Relaxed surfaces of CaLa2C (P-3m1)

Miller indices refer to the conventional cell with roughly a = 3.8 Å, c = 10.2 Å. A slab's termination, or an adsorbate's site, needn't be the most stable one. Unless it was free, the lattice is the bulk crystal's, which may come from another functional.

A (0001) slab with H added as an adsorbate (3 C, 3 Ca, 1 H and 6 La atoms), relaxed in RPBE with the first 9 atoms held:
13
Lattice="0 6.6345 0 -5.7457 3.3173 0 0 0 22.2196" pbc="T T F"
La -1.915 1.106 6.592
La -3.83 4.423 6.592
La 0 4.423 6.592
C 0 0 7.955
C -1.915 3.317 7.955
C -3.83 6.635 7.955
La -3.83 2.212 9.455
La 0 2.212 9.455
La -1.915 5.529 9.455
Ca -1.916 3.417 13.175
Ca -3.744 6.585 13.175
Ca -0.087 6.585 13.175
H -1.914 5.528 13.979

A (0001) slab with H added as an adsorbate (3 C, 3 Ca, 1 H and 6 La atoms), relaxed in RPBE with the first 3 atoms held:
13
Lattice="0 6.6345 0 -5.7457 3.3173 0 0 0 22.2196" pbc="T T F"
Ca 0 0 6.546
Ca -1.915 3.317 6.546
Ca -3.83 6.635 6.546
La -3.83 2.212 10.23
La 0 2.212 10.306
La -1.915 5.529 10.306
C -5.705 3.294 11.72
C -1.956 3.294 11.72
C -3.83 6.682 11.72
La -1.989 1.148 13.169
La -3.83 4.338 13.169
La -5.672 7.783 13.169
H -3.83 2.212 14.494

A (0001) slab with H added as an adsorbate (3 C, 3 Ca, 1 H and 6 La atoms), relaxed in RPBE with the first 3 atoms held:
13
Lattice="0 6.6345 0 -5.7457 3.3173 0 0 0 22.2196" pbc="T T F"
Ca 0 0 6.546
Ca -1.915 3.317 6.546
Ca -3.83 6.635 6.546
La -3.821 2.206 10.281
La -0.007 2.239 10.284
La -1.942 5.521 10.284
C -0.01 0.006 11.648
C -1.924 3.32 11.77
C -3.837 6.641 11.77
La -1.855 1.071 13.171
La -3.906 4.387 13.174
La -0.007 4.507 13.174
H -0.012 0.007 14.519

A (0001) slab with NH added as an adsorbate (3 C, 3 Ca, 1 H, 6 La and 1 N atoms), relaxed in RPBE with the first 9 atoms held:
14
Lattice="0 6.6345 0 -5.7457 3.3173 0 0 0 22.2196" pbc="T T F"
La -1.915 1.106 6.592
La -3.83 4.423 6.592
La 0 4.423 6.592
C 0 0 7.955
C -1.915 3.317 7.955
C -3.83 6.635 7.955
La -3.83 2.212 9.455
La 0 2.212 9.455
La -1.915 5.529 9.455
Ca -1.914 3.456 13.25
Ca -3.71 6.564 13.25
Ca -0.121 6.565 13.25
N -1.915 5.528 14.136
H -1.915 5.528 15.171

A (0001) slab with NH added as an adsorbate (3 C, 3 Ca, 1 H, 6 La and 1 N atoms), relaxed in RPBE with the first 9 atoms held:
14
Lattice="0 6.6345 0 -5.7457 3.3173 0 0 0 22.2196" pbc="T T F"
La -1.915 1.106 6.592
La -3.83 4.423 6.592
La 0 4.423 6.592
C 0 0 7.955
C -1.915 3.317 7.955
C -3.83 6.635 7.955
La -3.83 2.212 9.455
La 0 2.212 9.455
La -1.915 5.529 9.455
Ca -1.783 3.391 13.262
Ca -3.959 6.708 13.261
Ca -5.744 9.799 13.262
N -5.744 7.738 14.181
H -5.743 7.737 15.216

A (0001) slab (3 C, 3 Ca and 6 La atoms), relaxed in RPBE with the first 9 atoms held:
12
Lattice="0 6.6345 0 -5.7457 3.3173 0 0 0 22.2196" pbc="T T F"
La -1.915 1.106 6.592
La -3.83 4.423 6.592
La 0 4.423 6.592
C 0 0 7.955
C -1.915 3.317 7.955
C -3.83 6.635 7.955
La -3.83 2.212 9.455
La 0 2.212 9.455
La -1.915 5.529 9.455
Ca -1.914 3.321 13.179
Ca -3.827 6.631 13.179
Ca -0.004 6.633 13.179
